Relaxed crystal structures

NiPdO4 (P2/m), relaxed in r2SCAN+rVV10:
{"group": "P2/m", "cell": {"a": 5.059, "b": 2.902, "c": 4.252, "beta": 90.67}, "sites": [["Ni", "1a", 0, 0, 0], ["Pd", "1e", 0.5, 0.5, 0], ["O", "2m", 0.3159, 0, 0.2303], ["O", "2n", 0.8512, 0.5, 0.2198]]}

NiPdO4 (P2/m), relaxed in r2SCAN+rVV10:
{"group": "P2/m", "cell": {"a": 5.056, "b": 2.903, "c": 4.64, "beta": 110.95}, "sites": [["Ni", "1a", 0, 0, 0], ["Pd", "1e", 0.5, 0.5, 0], ["O", "2m", 0.76, 0, 0.2244], ["O", "2n", 0.222, 0.5, 0.2171]]}

PbPdO4 (P2/c), relaxed in r2SCAN+rVV10:
{"group": "P2/c", "cell": {"a": 4.473, "b": 6.486, "c": 5.579, "beta": 114.26}, "sites": [["Pd", "2e", 0, 0.1187, 0.25], ["Pb", "2e", 0, 0.6296, 0.25], ["O", "4g", 0.2339, 0.1067, 1.0084], ["O", "4g", 0.2493, 0.6483, 0.9818]]}

NiPdO4 (P2/m), relaxed in r2SCAN+rVV10:
{"group": "P2/m", "cell": {"a": 4.307, "b": 2.955, "c": 4.435, "beta": 90.24}, "sites": [["Ni", "1a", 0, 0, 0], ["Pd", "1h", 0.5, 0.5, 0.5], ["O", "2m", 0.2467, 0, 0.3413], ["O", "2n", 0.7705, 0.5, 0.1388]]}

NiPdO4 (Fdd2), relaxed in r2SCAN+rVV10:
{"group": "Fdd2", "cell": {"a": 8.618, "b": 8.858, "c": 5.917}, "sites": [["Ni", "8a", 0, 0, 0], ["Pd", "8a", 0, 0, 0.4986], ["O", "16b", 0.1285, 0.1745, 0.0104], ["O", "16b", 0.13, 0.18, 0.4883]]}

NiPdO4 (P2/c), relaxed in r2SCAN+rVV10:
{"group": "P2/c", "cell": {"a": 4.327, "b": 5.332, "c": 4.874, "beta": 89.61}, "sites": [["Ni", "2f", 0.5, 0.6403, 0.25], ["Pd", "2e", 0, 0.1523, 0.25], ["O", "4g", 0.2572, 0.1113, 0.9185], ["O", "4g", 0.262, 0.4082, 0.4345]]}
